Relaxed point defects in Sr2Sb2O5 (P21/m)

Each is one defect in a periodic cell, named by the atoms that it adds and removes. Nearby atoms may have rearranged, and its site needn't be the most stable one. Unless it was free, the lattice is the bulk crystal's, which may come from another functional.

One O vacancy (O29Sb12Sr12, charge +2), loosely relaxed in r2SCAN:
53
Lattice="-7.3233 -6.0927 0.038 1.8863 -6.0927 -7.3954 5.4371 -6.0927 7.3573" pbc="T T T"
Sr -4.718 -10.8 -6.316
Sr 0.303 -7.64 -4.902
O 2.385 -8.994 -4.342
O 2.43 -6.136 -4.329
Sb -3.644 -13.69 -3.953
Sb -3.305 -7.221 -3.924
Sb -1.849 -10.609 -3.409
O -0.594 -9.183 -3.062
O -0.554 -6.056 -3.053
O -0.587 -12.022 -3.042
Sr 1.625 -10.653 -2.531
Sr 1.667 -4.72 -2.391
O -2.86 -4.529 -1.769
O -2.985 -10.617 -1.742
O 4.47 -10.586 -1.678
Sr -0.626 -13.71 -1.124
Sr -0.618 -7.652 -1.078
O 1.465 -12.303 -0.584
O 1.446 -9.071 -0.55
O -5.831 -6.244 -0.619
O 1.478 -2.977 -0.587
O 1.528 -15.126 -0.545
O 1.476 -6.255 -0.534
Sb 2.789 -13.679 -0.339
Sb -4.551 -7.659 -0.268
Sb 2.755 -7.686 -0.25
Sb 4.657 -10.652 0.317
Sb -2.839 -10.644 0.275
Sb -2.762 -4.562 0.263
O -1.548 -12.067 0.535
O 5.933 -12.093 0.507
O -1.467 -3.16 0.547
O -1.53 -9.256 0.582
O -1.484 -5.977 0.564
O -1.336 -15.363 0.713
Sr 0.536 -10.672 1.091
Sr 0.619 -4.585 1.182
O 2.975 -13.641 1.721
O -4.463 -7.567 1.736
O 2.877 -7.644 1.761
Sr -1.896 -13.605 2.455
Sr -1.708 -7.602 2.532
O 0.46 -12.535 2.989
O 0.505 -9.103 3.024
O 0.471 -6.247 3.076
Sb 1.735 -7.663 3.425
Sb 3.709 -10.658 3.951
Sb 3.628 -4.523 3.997
O 5.061 -9.308 4.215
O -2.432 -12.058 4.341
O -2.383 -9.236 4.383
Sr -0.279 -10.649 4.853
Sr 4.831 -7.644 6.183

One Sb vacancy (O30Sb11Sr12, charge -2, atomic moments summing to 0.8 μB), loosely relaxed in r2SCAN:
53
Lattice="-7.3233 -6.0927 0.038 1.8863 -6.0927 -7.3954 5.4371 -6.0927 7.3573" pbc="T T T"
Sr -4.852 -10.685 -6.215
Sr 0.204 -7.64 -4.845
O -4.928 -9.048 -4.327
O 2.402 -9.031 -4.253
O 2.406 -6.201 -4.345
Sb -3.654 -13.705 -3.908
Sb -3.685 -7.612 -3.933
Sb -1.735 -10.669 -3.45
O -0.505 -5.975 -3.053
O -0.485 -12.071 -2.976
O -0.518 -9.246 -2.988
Sr 1.674 -10.661 -2.489
Sr 1.607 -4.559 -2.52
O -2.903 -10.678 -1.799
O 4.46 -10.655 -1.827
Sr -0.525 -13.725 -1.113
Sr -0.723 -7.494 -1.106
O 1.459 -6.187 -0.59
O 1.535 -2.917 -0.582
O 1.534 -15.153 -0.504
O 1.567 -12.337 -0.538
O 1.437 -9.01 -0.547
O -5.844 -6.198 -0.484
Sb 2.732 -7.6 -0.269
Sb 2.864 -13.774 -0.228
Sb -4.516 -7.577 -0.209
Sb -2.795 -10.693 0.217
Sb 4.535 -10.635 0.197
O -1.479 -12.092 0.521
O 5.818 -12.044 0.533
O -1.476 -15.33 0.553
O -1.52 -9.28 0.551
O -1.403 -6.088 0.721
O -1.4 -3.013 0.706
Sr 0.586 -10.663 1.116
Sr 0.392 -4.553 1.122
O 2.882 -7.581 1.739
O 2.914 -13.722 1.78
O -4.439 -7.638 1.807
Sr -1.679 -13.715 2.528
Sr -1.679 -7.582 2.522
O 0.465 -12.332 2.971
O 0.475 -9.001 2.965
O 0.528 -6.18 3.124
Sb 1.763 -7.631 3.426
Sb 3.682 -10.651 3.776
Sb -3.589 -10.653 3.965
O 4.951 -9.232 4.289
O -2.369 -12.096 4.361
O -2.332 -9.254 4.412
Sr -0.072 -10.675 4.901
O 2.356 -10.653 5.141
Sr 4.783 -7.704 6.255

One interstitial Sr atom (O30Sb12Sr13, charge +2), loosely relaxed in r2SCAN:
55
Lattice="-7.3233 -6.0927 0.038 1.8863 -6.0927 -7.3954 5.4371 -6.0927 7.3573" pbc="T T T"
Sr -4.902 -10.694 -6.231
Sr 0.229 -7.64 -4.894
O -5.031 -9.085 -4.341
O 2.374 -9.023 -4.31
O 2.345 -6.198 -4.343
Sb -3.759 -7.696 -4.005
Sb 3.6 -7.586 -3.925
Sb -1.79 -10.668 -3.396
O -0.517 -9.248 -3.07
O -0.541 -6.024 -3.104
O -0.541 -12.077 -2.95
Sr 1.681 -10.653 -2.496
Sr 1.613 -4.608 -2.508
O 4.385 -10.749 -1.773
O -2.841 -10.41 -1.694
O -2.851 -4.833 -1.728
Sr -1.518 -7.619 -1.559
Sr -0.603 -13.762 -1.067
O 1.469 -15.194 -0.572
O 1.516 -12.378 -0.621
O 1.465 -2.913 -0.593
O 1.872 -9.043 -0.506
O -5.892 -6.191 -0.535
O 1.856 -6.171 -0.488
Sb 2.781 -13.807 -0.288
Sb 3.178 -7.602 -0.289
Sb -4.621 -7.582 -0.204
Sb 4.499 -10.772 0.242
Sb -2.704 -10.577 0.309
Sb -2.701 -4.637 0.272
O 5.841 -12.132 0.521
O -1.36 -9.178 0.535
O -1.382 -6.062 0.527
O -1.422 -3.224 0.541
O -1.604 -15.38 0.571
O -1.453 -12.03 0.565
Sr 0.407 -7.625 0.837
Sr 0.758 -10.873 1.142
Sr 0.741 -4.397 1.178
O 2.827 -13.744 1.721
O -4.492 -7.63 1.813
O 2.955 -7.608 1.772
Sr -1.721 -13.74 2.544
Sr -2.021 -7.615 2.693
O 0.451 -12.343 3.035
O 0.619 -9.014 2.974
O 0.581 -6.266 2.987
Sb 1.883 -7.625 3.521
Sb 3.638 -10.683 3.911
Sb 3.621 -4.601 3.964
O -2.417 -12.091 4.343
O 4.88 -9.277 4.334
O -2.439 -9.27 4.398
Sr -0.259 -10.695 4.856
Sr 4.791 -7.621 6.202

One interstitial Sb atom (O30Sb13Sr12, charge +5), loosely relaxed in r2SCAN:
55
Lattice="-7.3233 -6.0927 0.038 1.8863 -6.0927 -7.3954 5.4371 -6.0927 7.3573" pbc="T T T"
Sr -3.779 -10.789 -6.417
Sr -0.087 -7.984 -4.947
O -0.874 -5.682 -4.592
O 2.192 -8.815 -4.339
O 2.004 -5.775 -4.176
Sb -3.957 -7.985 -4.147
Sb 3.361 -7.348 -3.958
Sb -1.812 -10.696 -3.263
O -0.601 -9.215 -2.875
O -0.544 -12.071 -2.845
Sr 1.55 -10.622 -2.47
O 4.292 -10.16 -1.869
Sr 1.791 -4.687 -1.949
O -1.452 -5.25 -1.724
O -2.976 -10.614 -1.635
Sr -0.622 -13.771 -1.05
Sr -0.814 -7.624 -0.971
O -5.526 -6.262 -0.911
O 1.521 -15.178 -0.809
O 1.528 -12.336 -0.517
O 1.347 -6.592 -0.5
O 1.475 -2.919 -0.373
Sb 2.78 -13.799 -0.336
O 2.32 -9.469 -0.104
Sb -4.474 -7.682 -0.138
Sb 2.96 -7.563 -0.062
Sb 3.958 -10.756 -0.044
Sb -2.432 -4.663 -0.027
Sb -2.748 -10.628 0.369
O -1.368 -3.142 0.431
O -1.496 -12.081 0.589
O 6.484 -11.634 0.617
O -1.416 -9.266 0.675
O -1.392 -5.952 0.905
O 4.965 -9.431 1.093
Sr 0.567 -10.733 1.201
Sr 0.703 -4.605 1.383
O 2.741 -14.217 1.679
O -4.906 -7.067 1.749
O 2.886 -7.285 1.898
O 0.15 -15.241 2.197
Sb 6.143 -10.631 2.207
Sr -1.91 -13.423 2.567
Sr -1.563 -7.572 2.702
O 0.496 -12.459 2.975
O 0.567 -9.013 3.034
O 0.522 -6.162 3.317
Sb 1.782 -7.603 3.553
Sb 3.605 -10.499 3.921
O 5.417 -9.62 3.869
Sb 3.524 -4.415 3.899
O -2.476 -9.178 4.327
O -2.63 -11.988 4.445
Sr -0.424 -10.651 4.691
Sr 4.984 -7.365 6.402

One interstitial Sb atom (O30Sb13Sr12, charge +3), loosely relaxed in r2SCAN:
55
Lattice="-7.3233 -6.0927 0.038 1.8863 -6.0927 -7.3954 5.4371 -6.0927 7.3573" pbc="T T T"
Sr -4.735 -10.848 -6.158
Sr 0.175 -7.62 -4.797
O 2.33 -9.062 -4.279
O 2.343 -6.239 -4.258
O -4.725 -9.036 -4.143
Sb 3.6 -7.658 -3.939
Sb -3.472 -7.622 -3.671
Sb -1.822 -10.64 -3.449
O -0.553 -12.071 -3.136
O -0.569 -9.236 -2.987
O -0.516 -5.799 -2.977
Sr 1.549 -10.653 -2.455
Sr 1.719 -4.577 -2.459
O -2.935 -10.722 -1.761
O 4.39 -10.685 -1.762
O -2.975 -4.467 -1.754
Sr -0.901 -13.753 -1.489
Sr -0.591 -7.561 -1.136
O -5.937 -6.257 -0.564
O 1.344 -2.968 -0.551
O 1.545 -8.964 -0.509
O 1.519 -6.178 -0.47
O 1.467 -15.054 -0.441
O 1.503 -12.31 -0.4
Sb 2.856 -13.696 -0.189
Sb -4.656 -7.68 -0.224
Sb 2.8 -7.56 -0.176
Sb -2.699 -10.655 0.23
Sb 4.59 -10.645 0.254
Sb -2.855 -4.593 0.276
O -1.35 -12.032 0.416
O -1.374 -15.375 0.455
O -1.433 -9.224 0.51
O -1.544 -5.986 0.519
O 5.832 -12.08 0.597
O -1.6 -3.17 0.649
Sr 0.678 -10.474 1.195
Sr 0.504 -4.561 1.186
Sr 0.116 -13.691 1.304
O -4.544 -7.618 1.79
O 2.87 -13.701 1.857
O 2.862 -7.629 2.039
Sr -1.78 -7.613 2.417
Sb 4.758 -7.61 2.811
O 0.357 -9.01 3.135
O 0.358 -6.176 3.088
O 0.723 -12.266 3.23
Sb 1.497 -7.578 3.68
Sb 3.487 -10.714 3.916
Sb 3.421 -4.539 3.879
O 4.588 -9.018 4.183
O 4.542 -6.205 4.193
O -2.445 -9.44 4.267
Sr -0.253 -10.668 4.945
Sr 4.713 -7.661 6.377

One interstitial Sb atom (O30Sb13Sr12, charge +4, atomic moments summing to 0.5 μB), loosely relaxed in r2SCAN:
55
Lattice="-7.3233 -6.0927 0.038 1.8863 -6.0927 -7.3954 5.4371 -6.0927 7.3573" pbc="T T T"
Sr -3.706 -10.717 -6.395
Sr -0.076 -7.956 -4.874
O 2.202 -8.886 -4.303
O 1.766 -5.972 -4.133
Sb -3.873 -7.844 -4.039
Sb 3.289 -7.352 -3.933
Sb -1.832 -10.696 -3.239
O -0.57 -12.082 -2.818
O -0.607 -9.23 -2.818
Sr 1.545 -10.654 -2.469
O 4.254 -10.066 -1.984
Sr 1.645 -4.659 -1.998
O -1.136 -5.137 -1.655
O -3.019 -10.623 -1.632
Sr -0.628 -13.805 -1.022
Sr -0.837 -7.602 -0.944
O -5.485 -6.253 -0.906
O 1.557 -15.142 -0.813
O 1.527 -12.32 -0.483
O 1.321 -6.575 -0.454
O 1.469 -2.909 -0.363
Sb 2.804 -13.76 -0.297
Sb 4.013 -10.679 -0.138
O 2.334 -9.455 -0.103
Sb -4.477 -7.679 -0.095
Sb 2.95 -7.532 -0.052
Sb -2.343 -4.6 -0.112
Sb -2.776 -10.641 0.369
O -1.349 -3.089 0.509
O -1.525 -12.094 0.6
O 6.67 -11.557 0.565
O -1.441 -9.273 0.678
O 5.118 -9.351 0.89
O -1.452 -5.914 0.95
Sr 0.548 -10.741 1.202
Sr 0.71 -4.628 1.393
O 2.728 -14.222 1.701
O -4.963 -7.048 1.776
O 2.892 -7.301 1.912
Sb 6.151 -10.617 2.145
O 0.244 -15.339 2.391
O 4.496 -11.729 2.396
Sr -1.912 -13.488 2.602
Sr -1.557 -7.565 2.716
O 0.372 -12.477 2.952
O 0.549 -9.028 3.02
O 0.545 -6.198 3.331
Sb 1.801 -7.664 3.576
O 5.316 -9.737 3.749
Sb 3.539 -4.407 3.848
Sb 3.502 -10.807 3.892
O -2.457 -9.183 4.324
O -2.647 -11.985 4.456
Sr -0.411 -10.655 4.706
Sr 4.993 -7.335 6.432

One interstitial Sb atom (O30Sb13Sr12, charge +2, atomic moments summing to 0.5 μB), loosely relaxed in r2SCAN:
55
Lattice="-7.3233 -6.0927 0.038 1.8863 -6.0927 -7.3954 5.4371 -6.0927 7.3573" pbc="T T T"
Sr -4.684 -10.859 -6.149
Sr 0.197 -7.618 -4.783
O 2.334 -9.069 -4.275
O -4.735 -9.024 -4.159
O 2.369 -6.247 -4.242
Sb 3.621 -7.679 -3.919
Sb -3.514 -7.586 -3.657
Sb -1.847 -10.603 -3.47
O -0.595 -12.054 -3.17
O -0.574 -9.227 -2.994
O -0.5 -5.794 -2.98
Sr 1.713 -4.562 -2.477
Sr 1.512 -10.671 -2.449
O -2.95 -10.676 -1.777
O 4.375 -10.725 -1.758
O -2.946 -4.461 -1.731
Sr -1.005 -13.742 -1.549
Sr -0.568 -7.56 -1.136
O 1.535 -8.973 -0.592
O -5.948 -6.268 -0.581
Sb 2.847 -7.557 -0.475
O 1.517 -6.161 -0.538
O 1.345 -2.981 -0.538
O 1.526 -15.066 -0.409
O 1.547 -12.293 -0.37
Sb -4.653 -7.684 -0.244
Sb 2.885 -13.686 -0.144
Sb -2.657 -10.661 0.212
O -1.273 -15.419 0.32
O -1.258 -11.985 0.279
Sb 4.633 -10.624 0.252
Sb -2.835 -4.604 0.292
O -1.416 -9.211 0.511
O -1.523 -5.998 0.515
O 5.853 -12.077 0.625
O -1.571 -3.193 0.685
Sr 0.749 -10.408 1.203
Sr 0.55 -4.616 1.2
Sr 0.072 -13.679 1.292
O -4.549 -7.572 1.752
O 2.878 -13.676 1.914
O 2.758 -7.674 2.341
Sr -1.785 -7.618 2.412
Sb 4.66 -7.623 2.817
O 0.312 -6.195 3.117
O 0.686 -12.241 3.207
O 0.3 -9.024 3.183
Sb 1.392 -7.595 3.848
Sb 3.495 -10.711 3.93
Sb 3.396 -4.57 3.881
O 4.608 -9.033 4.225
O 4.556 -6.207 4.222
O -2.475 -9.456 4.251
Sr -0.312 -10.676 4.944
Sr 4.722 -7.672 6.4

O in place of one Sr atom (O31Sb12Sr11, charge -2), loosely relaxed in r2SCAN:
54
Lattice="-7.3233 -6.0927 0.038 1.8863 -6.0927 -7.3954 5.4371 -6.0927 7.3573" pbc="T T T"
Sr 0.266 -7.53 -4.852
O 2.383 -9.088 -4.318
O -4.951 -8.843 -4.02
O 2.345 -6.32 -4.033
Sb 3.654 -7.693 -3.854
Sb -3.641 -7.461 -3.891
Sb -1.805 -10.639 -3.397
O -0.54 -12.055 -2.983
O -0.53 -9.224 -3.012
O -0.526 -5.924 -3.02
Sr 1.63 -10.638 -2.479
Sr 1.673 -4.515 -2.535
O 4.372 -10.612 -1.75
O -5.526 -6.9 -1.849
O -2.9 -10.627 -1.697
O -2.912 -4.555 -1.703
Sr -0.531 -13.754 -1.068
Sr -0.655 -7.561 -1.134
O 1.598 -14.977 -0.811
O 1.465 -8.949 -0.589
O 1.524 -12.207 -0.527
O -5.715 -6.233 -0.452
O 1.388 -6.152 -0.511
Sb 2.834 -13.625 -0.252
O 1.506 -3.02 -0.334
Sb 2.731 -7.521 -0.245
Sb -4.442 -7.79 -0.127
Sb -2.747 -10.689 0.305
Sb 4.544 -10.624 0.287
Sb -2.845 -4.517 0.311
O 5.748 -12.104 0.514
O -1.667 -15.174 0.568
O -1.412 -12.048 0.58
O -1.502 -9.223 0.585
O -1.577 -5.971 0.613
O -1.498 -3.145 0.591
Sr 0.637 -10.59 1.114
Sr 0.518 -4.599 1.208
O 2.884 -13.721 1.76
O 2.802 -7.559 1.766
O -4.426 -7.619 1.898
Sr -1.56 -13.698 2.601
Sr -1.726 -7.601 2.575
O 0.561 -12.164 2.918
O 0.448 -8.999 3.026
O 0.437 -6.203 3.119
Sb 1.721 -7.613 3.455
Sb 3.639 -10.605 3.979
Sb 3.581 -4.535 3.964
O -2.501 -12.057 4.365
O -2.434 -9.243 4.361
O 4.906 -9.205 4.392
Sr -0.255 -10.617 4.877
Sr 4.876 -7.562 6.28

O in place of one Sr atom (O31Sb12Sr11, charge -4), loosely relaxed in r2SCAN:
54
Lattice="-7.3233 -6.0927 0.038 1.8863 -6.0927 -7.3954 5.4371 -6.0927 7.3573" pbc="T T T"
Sr 0.274 -7.354 -4.921
O 2.523 -9.111 -4.416
O -4.894 -8.891 -4.051
O 2.422 -6.363 -4.088
Sb -3.552 -13.797 -3.93
Sb -3.588 -7.502 -3.923
Sb -1.69 -10.62 -3.477
O -0.415 -12.046 -3.129
O -0.409 -9.219 -3.085
O -0.589 -6.029 -2.865
Sr 1.583 -4.576 -2.668
Sr 1.809 -10.647 -2.551
O 4.406 -10.719 -1.997
O -2.726 -10.686 -1.752
O -2.939 -4.549 -1.656
Sr -0.47 -13.736 -1.225
Sr -0.613 -7.635 -1.122
O 1.639 -14.972 -0.839
O -5.577 -6.378 -0.806
O 1.541 -12.22 -0.612
O 1.506 -9.011 -0.616
O 1.451 -6.219 -0.551
O 1.619 -3.067 -0.519
Sb 2.883 -13.606 -0.328
Sb -4.385 -7.76 -0.27
Sb 2.799 -7.595 -0.325
O -1.69 -15.102 0.224
O 5.805 -12.167 0.303
Sb -2.679 -10.757 0.253
Sb -2.793 -4.515 0.296
Sb 4.63 -10.644 0.397
O -1.348 -12.118 0.552
O -1.427 -9.306 0.591
O -1.513 -5.992 0.58
O -1.44 -3.133 0.615
Sr 0.704 -10.675 1.117
Sr 0.569 -4.588 1.089
O 2.909 -13.669 1.706
O 2.912 -7.653 1.691
O -4.357 -7.593 1.75
O 5.174 -10.545 2.361
Sr -1.598 -13.997 2.489
Sr -1.635 -7.638 2.501
O 0.572 -12.223 2.985
O 0.511 -9.018 2.971
O 0.537 -6.233 2.993
Sb 1.808 -7.649 3.383
Sb 3.764 -10.626 3.866
Sb 3.718 -4.641 3.855
O -2.328 -12.146 4.279
O -2.341 -9.288 4.271
O 4.88 -9.214 4.583
Sr -0.15 -10.679 4.907
Sr 5.004 -7.556 6.259

O in place of one Sr atom (O31Sb12Sr11, charge -1, atomic moments summing to 0.8 μB), loosely relaxed in r2SCAN:
54
Lattice="-7.3233 -6.0927 0.038 1.8863 -6.0927 -7.3954 5.4371 -6.0927 7.3573" pbc="T T T"
Sr 0.269 -7.547 -4.846
O 2.384 -9.089 -4.322
O 2.348 -6.311 -4.059
O -4.941 -8.84 -4.027
Sb 3.647 -7.686 -3.875
Sb -3.656 -7.448 -3.9
Sb -1.814 -10.641 -3.391
O -0.544 -12.051 -2.978
O -0.546 -9.221 -3.008
O -0.533 -5.939 -3.016
Sr 1.619 -10.629 -2.488
Sr 1.677 -4.521 -2.537
O -5.502 -6.912 -1.867
O -2.912 -10.631 -1.692
O 4.347 -10.618 -1.747
O -2.928 -4.548 -1.722
Sr -0.546 -13.741 -1.069
Sr -0.649 -7.566 -1.124
O 1.607 -14.977 -0.782
O 1.486 -8.955 -0.578
O 1.524 -12.197 -0.518
O -5.696 -6.24 -0.474
O 1.402 -6.158 -0.513
O 1.509 -3.024 -0.339
Sb 2.81 -13.612 -0.22
Sb 2.74 -7.522 -0.233
Sb -4.438 -7.8 -0.128
Sb -2.746 -10.69 0.308
Sb 4.559 -10.64 0.271
Sb -2.85 -4.519 0.295
O 5.73 -12.134 0.498
O -1.68 -15.183 0.567
O -1.418 -12.053 0.582
O -1.508 -9.223 0.596
O -1.588 -5.97 0.607
O -1.514 -3.14 0.577
Sr 0.62 -10.568 1.119
Sr 0.512 -4.598 1.2
O 2.925 -13.694 1.779
O 2.824 -7.562 1.783
O -4.414 -7.626 1.898
Sr -1.577 -13.692 2.601
Sr -1.724 -7.593 2.579
O 0.56 -12.156 2.909
O 0.46 -8.995 3.045
O 0.445 -6.197 3.119
Sb 1.725 -7.602 3.462
Sb 3.647 -10.616 3.979
Sb 3.586 -4.528 3.98
O -2.503 -12.053 4.365
O -2.438 -9.235 4.377
O 4.905 -9.212 4.376
Sr -0.253 -10.62 4.883
Sr 4.901 -7.579 6.267

O in place of one Sr atom (O31Sb12Sr11, charge -3, atomic moments summing to 0.7 μB), loosely relaxed in r2SCAN:
54
Lattice="-7.3233 -6.0927 0.038 1.8863 -6.0927 -7.3954 5.4371 -6.0927 7.3573" pbc="T T T"
Sr 0.256 -7.388 -4.924
O 2.548 -9.118 -4.379
O -4.949 -8.923 -4.099
O 2.382 -6.354 -4.128
Sb -3.567 -13.759 -3.931
Sb -3.639 -7.543 -3.924
Sb -1.707 -10.603 -3.468
O -0.413 -12.018 -3.135
O -0.423 -9.203 -3.079
O -0.588 -6.014 -2.917
Sr 1.759 -10.628 -2.552
Sr 1.602 -4.592 -2.642
O 4.414 -10.719 -1.868
O -2.749 -10.687 -1.74
O -2.924 -4.539 -1.625
Sr -0.429 -13.655 -1.246
Sr -0.606 -7.616 -1.129
Sr -0.387 -1.56 -1.135
O 1.622 -14.952 -0.838
O -5.579 -6.389 -0.801
O 1.614 -12.177 -0.577
O 1.552 -9.027 -0.581
O 1.444 -6.218 -0.555
O 1.634 -3.081 -0.525
Sb 2.891 -13.629 -0.299
Sb -4.38 -7.76 -0.258
Sb 2.803 -7.572 -0.305
O -1.639 -15.077 0.168
Sb 4.802 -10.658 0.228
O 5.886 -12.205 0.251
Sb -2.673 -10.738 0.26
Sb -2.771 -4.518 0.331
O -1.352 -12.113 0.547
O -1.414 -9.294 0.582
O -1.492 -5.991 0.591
O -1.411 -3.14 0.623
Sr 0.677 -10.671 1.149
Sr 0.599 -4.591 1.118
O 2.899 -13.668 1.727
O 2.916 -7.635 1.71
O -4.353 -7.607 1.763
O 4.95 -10.553 2.209
Sr -1.631 -13.974 2.468
Sr -1.631 -7.629 2.499
O 0.532 -12.246 2.998
O 0.503 -9.016 2.992
O 0.546 -6.224 3.029
Sb 1.804 -7.653 3.4
Sb 3.68 -10.651 3.889
Sb 3.715 -4.639 3.91
O -2.34 -12.142 4.301
O -2.361 -9.286 4.289
O 4.888 -9.254 4.482
Sr -0.143 -10.684 4.93

O in place of one Sb atom (O31Sb11Sr12, charge +1, atomic moments summing to 1.6 μB), loosely relaxed in r2SCAN:
54
Lattice="-7.3233 -6.0927 0.038 1.8863 -6.0927 -7.3954 5.4371 -6.0927 7.3573" pbc="T T T"
Sr -4.814 -10.657 -6.24
Sr 0.243 -7.569 -4.949
O 2.391 -6.175 -4.383
O -4.908 -9.062 -4.326
O 2.403 -8.991 -4.321
Sb -3.65 -13.645 -3.94
Sb -3.631 -7.666 -3.95
O -1.211 -10.664 -3.318
O -0.453 -9.53 -3.156
O -0.45 -11.794 -3.129
O -0.518 -6.056 -3.051
Sr 1.903 -10.645 -2.48
Sr 1.717 -4.581 -2.489
O 4.465 -10.639 -1.847
O -2.9 -4.592 -1.739
O -3.25 -10.719 -1.486
Sr -0.671 -13.714 -1.12
Sr -0.695 -7.592 -1.126
O 1.432 -15.105 -0.592
O 1.414 -12.296 -0.617
O 1.396 -9.036 -0.6
O -5.845 -6.202 -0.545
O 1.385 -6.221 -0.507
O 1.453 -2.931 -0.503
Sb 2.726 -13.7 -0.293
Sb 2.691 -7.621 -0.268
Sb -4.567 -7.618 -0.221
Sb 4.561 -10.65 0.184
Sb -2.769 -10.684 0.339
Sb -2.812 -4.557 0.273
O -1.485 -15.333 0.546
O 5.837 -12.061 0.498
O -1.502 -12.097 0.635
O -1.508 -9.257 0.602
O -1.525 -5.98 0.565
O -1.517 -3.147 0.559
Sr 0.638 -10.689 1.162
Sr 0.542 -4.552 1.153
O 2.894 -13.695 1.708
O 2.868 -7.639 1.732
O -4.404 -7.576 1.793
Sr -1.662 -7.609 2.475
Sr -1.627 -13.758 2.567
O 0.479 -9.028 3.02
O 0.538 -12.329 3.061
O 0.484 -6.202 3.064
Sb 1.757 -7.629 3.403
Sb -3.607 -10.634 3.927
Sb 3.682 -10.694 3.954
O -2.366 -12.044 4.327
O 4.956 -9.293 4.338
O -2.401 -9.179 4.318
Sr -0.19 -10.67 4.869
Sr 4.826 -7.628 6.203

O in place of one Sb atom (O31Sb11Sr12, charge -3), loosely relaxed in r2SCAN:
54
Lattice="-7.3233 -6.0927 0.038 1.8863 -6.0927 -7.3954 5.4371 -6.0927 7.3573" pbc="T T T"
Sr -4.916 -10.635 -6.22
Sr 0.174 -7.627 -4.847
O 2.618 -8.99 -4.526
O 2.356 -6.163 -4.392
O -4.971 -9.005 -4.333
Sb -3.607 -13.585 -3.994
Sb -3.677 -7.613 -3.937
O -0.101 -9.017 -3.079
O -0.577 -5.878 -3.052
O 0.13 -12.334 -2.935
O 1.252 -13.307 -2.667
Sr 1.61 -10.497 -2.586
Sr 1.735 -4.568 -2.51
O 4.347 -10.623 -1.756
O -3.022 -4.439 -1.774
O -3.284 -10.707 -1.595
Sr -0.661 -7.716 -1.263
Sr -0.702 -13.659 -1.132
O 1.392 -6.231 -0.585
O -5.886 -6.095 -0.581
O 1.435 -2.797 -0.621
O 1.374 -15.136 -0.469
O 1.451 -9.053 -0.401
Sb 2.584 -13.627 -0.282
Sb -4.57 -7.496 -0.301
O 1.259 -12.271 -0.168
Sb 2.708 -7.605 -0.183
Sb 4.463 -10.653 0.246
Sb -2.872 -4.471 0.243
Sb -2.997 -10.631 0.289
O -1.606 -5.904 0.442
O 5.806 -12.026 0.477
O -1.655 -9.211 0.51
O -1.557 -3.067 0.475
O -1.576 -15.327 0.61
O -1.682 -12.058 0.616
Sr 0.514 -4.473 0.962
Sr 0.362 -10.603 1.168
O 2.866 -13.747 1.748
O -4.409 -7.355 1.708
O 2.893 -7.61 1.825
Sr -1.67 -7.562 2.443
Sr -1.723 -13.659 2.53
O 0.52 -6.119 2.59
O 0.491 -9.02 2.973
O 0.461 -12.278 3.119
Sb 1.576 -7.473 3.415
Sb 3.595 -10.568 3.934
Sb 3.524 -4.609 3.91
O -2.6 -9.23 4.259
O 4.862 -9.159 4.333
O -2.426 -12.018 4.359
Sr -0.331 -10.504 4.844
Sr 4.787 -7.532 6.202

O in place of one Sb atom (O31Sb11Sr12, charge -2, atomic moments summing to 0.8 μB), loosely relaxed in r2SCAN:
54
Lattice="-7.3233 -6.0927 0.038 1.8863 -6.0927 -7.3954 5.4371 -6.0927 7.3573" pbc="T T T"
Sr -4.906 -10.62 -6.228
Sr 0.207 -7.613 -4.881
O 2.502 -8.962 -4.452
O 2.372 -6.145 -4.386
O -4.971 -8.993 -4.334
Sb -3.628 -13.6 -3.975
Sb -3.68 -7.614 -3.916
O -0.156 -9.135 -3.094
O -0.556 -5.934 -3.053
O -0.241 -12.203 -3.037
O 0.879 -13.074 -2.764
Sr 1.641 -10.613 -2.572
Sr 1.756 -4.551 -2.5
O -2.985 -4.477 -1.762
O 4.37 -10.649 -1.746
O -3.26 -10.666 -1.577
Sr -0.675 -7.691 -1.225
Sr -0.759 -13.648 -1.098
O 1.399 -6.228 -0.581
O -5.902 -6.1 -0.57
O 1.418 -2.806 -0.609
O 1.367 -15.073 -0.511
O 1.447 -9.036 -0.495
O 1.382 -12.208 -0.272
Sb 2.722 -7.606 -0.252
Sb -4.592 -7.508 -0.291
Sb 2.644 -13.639 -0.231
Sb 4.47 -10.65 0.259
Sb -2.959 -10.623 0.307
Sb -2.845 -4.505 0.251
O 5.797 -12.04 0.51
O -1.601 -9.216 0.51
O -1.549 -5.916 0.456
O -1.547 -3.089 0.503
O -1.561 -15.329 0.607
O -1.633 -12.046 0.626
Sr 0.55 -4.476 1.006
Sr 0.426 -10.602 1.163
O -4.439 -7.438 1.719
O 2.881 -13.747 1.775
O 2.917 -7.663 1.762
Sr -1.699 -7.576 2.396
Sr -1.707 -13.666 2.54
O 0.601 -6.091 2.707
O 0.451 -8.963 2.99
O 0.486 -12.267 3.107
Sb 1.69 -7.518 3.36
Sb 3.625 -10.606 3.942
Sb 3.554 -4.577 3.923
O -2.439 -12.036 4.345
O -2.539 -9.234 4.312
O 4.887 -9.195 4.333
Sr -0.321 -10.531 4.848
Sr 4.769 -7.547 6.199
